Relaxed crystal structures

MoFe3B2 (Fmm2), relaxed in r2SCAN:
{"group": "Fmm2", "cell": {"a": 4.326, "b": 7.556, "c": 7.345}, "sites": [["Mo", "4a", 0, 0, 0.172], ["Fe", "4a", 0, 0, 0.8439], ["Fe", "8c", 0, 0.3326, 0.0126], ["B", "8b", 0.25, 0.25, 0.2669]]}

Mn4BeB3 (Pm), relaxed in r2SCAN:
{"group": "Pm", "cell": {"a": 5.516, "b": 3.015, "c": 4.192, "beta": 90.15}, "sites": [["Mn", "1a", 0.178, 0, 0.122], ["Mn", "1a", 0.6757, 0, 0.3635], ["Mn", "1b", 0.8153, 0.5, 0.8704], ["Mn", "1b", 0.3332, 0.5, 0.6107], ["Be", "1a", 0.0361, 0, 0.62], ["B", "1a", 0.5317, 0, 0.8718], ["B", "1b", 0.9622, 0.5, 0.3633], ["B", "1b", 0.4661, 0.5, 0.1048]]}

MnFe2B (I-4), relaxed in r2SCAN:
{"group": "I-4", "cell": {"a": 8.732, "c": 4.285}, "sites": [["Fe", "8g", 0.0867, 0.1033, 0.2464], ["Mn", "8g", 0.3588, 0.0208, 0.9897], ["Fe", "8g", 0.1849, 0.2131, 0.7337], ["B", "8g", 0.2935, 0.0334, 0.4818]]}

MnCo2B (I-4), relaxed in r2SCAN:
{"group": "I-4", "cell": {"a": 8.608, "c": 4.233}, "sites": [["Co", "8g", 0.0879, 0.0992, 0.2558], ["Co", "8g", 0.3631, 0.0146, 0.9913], ["Mn", "8g", 0.1825, 0.2084, 0.7526], ["B", "8g", 0.2948, 0.0251, 0.4886]]}

MoMnB2 (Pmc21), relaxed in r2SCAN:
{"group": "Pmc2_1", "cell": {"a": 3.026, "b": 4.388, "c": 5.763}, "sites": [["Mn", "2a", 0, 0.8721, 0.175], ["Mo", "2b", 0.5, 0.6253, 0.8241], ["B", "2a", 0, 0.3367, 0.0293], ["B", "2b", 0.5, 0.1255, 0.9632]]}
